Relaxed crystal structures

CsAg2I3 (Pnma), relaxed in PBE0:
{"group": "Pnma", "cell": {"a": 14.687, "b": 6.089, "c": 11.521}, "sites": [["Cs", "4c", 0.1826, 0.25, 0.5251], ["Ag", "8d", 0.4823, -0.0004, 0.3328], ["I", "4c", 0.3348, 0.25, 0.2434], ["I", "4c", 0.6093, 0.25, 0.4783], ["I", "4c", 0.4256, 0.25, 0.8377]]}

RbAg2I3 (Pnma), relaxed in r2SCAN+rVV10:
{"group": "Pnma", "cell": {"a": 13.742, "b": 5.72, "c": 11.259}, "sites": [["Rb", "4c", 0.1883, 0.25, 0.5353], ["Ag", "8d", 0.491, -0.0006, 0.3241], ["I", "4c", 0.3245, 0.25, 0.2454], ["I", "4c", 0.6176, 0.25, 0.4852], ["I", "4c", 0.4174, 0.25, 0.8596]]}

AgAlI4 (Pnma), relaxed in r2SCAN+rVV10:
{"group": "Pnma", "cell": {"a": 15.422, "b": 8.453, "c": 7.029}, "sites": [["Ag", "4c", 0.94, 0.25, 0.8681], ["Al", "4c", 0.0869, 0.25, 0.359], ["I", "4c", 0.1067, 0.25, 0.7212], ["I", "4c", 0.9269, 0.25, 0.275], ["I", "8d", 0.1696, 0.012, 0.2263]]}

ZnBeI4 (Pnma), relaxed in r2SCAN+rVV10:
{"group": "Pnma", "cell": {"a": 15.133, "b": 8.017, "c": 6.796}, "sites": [["Zn", "4c", 0.9308, 0.25, 0.8509], ["Be", "4c", 0.0801, 0.25, 0.3498], ["I", "4c", 0.0884, 0.25, 0.7088], ["I", "4c", 0.9308, 0.25, 0.2408], ["I", "8d", 0.1671, 0.0106, 0.2405]]}

CuAlBr4 (Pnma), relaxed in r2SCAN+rVV10:
{"group": "Pnma", "cell": {"a": 13.962, "b": 7.56, "c": 6.365}, "sites": [["Cu", "4c", 0.9344, 0.25, 0.8586], ["Al", "4c", 0.0848, 0.25, 0.3523], ["Br", "4c", 0.0933, 0.25, 0.718], ["Br", "4c", 0.927, 0.25, 0.2462], ["Br", "8d", 0.1682, 0.0046, 0.2322]]}

RbCu2Br3 (Pnma), relaxed in r2SCAN+rVV10:
{"group": "Pnma", "cell": {"a": 12.35, "b": 5.152, "c": 10.157}, "sites": [["Rb", "4c", 0.1871, 0.25, 0.5288], ["Cu", "8d", 0.4897, -0.0013, 0.3316], ["Br", "4c", 0.34, 0.25, 0.2436], ["Br", "4c", 0.6116, 0.25, 0.4846], ["Br", "4c", 0.4086, 0.25, 0.8271]]}

AgAlI3Br (Pnma), relaxed in r2SCAN+rVV10:
{"group": "Pnma", "cell": {"a": 15.439, "b": 8.395, "c": 6.945}, "sites": [["Ag", "4c", 0.9422, 0.25, 0.8562], ["Al", "4c", 0.085, 0.25, 0.3426], ["I", "4c", 0.1072, 0.25, 0.7076], ["Br", "4c", 0.9399, 0.25, 0.2651], ["I", "8d", 0.1687, 0.0117, 0.2086]]}

CuAlBr4 (Pna21), relaxed in r2SCAN+rVV10:
{"group": "Pna2_1", "cell": {"a": 13.309, "b": 7.879, "c": 6.392}, "sites": [["Cu", "4a", 0.1608, -0.0064, 0.873], ["Al", "4a", 0.0867, 0.2445, 0.3657], ["Br", "4a", 0.0875, 0.2521, 0.7286], ["Br", "4a", 0.0764, 0.7417, 0.7396], ["Br", "4a", 0.1664, -0.0004, 0.2528], ["Br", "4a", 0.1659, 0.4859, 0.2388]]}
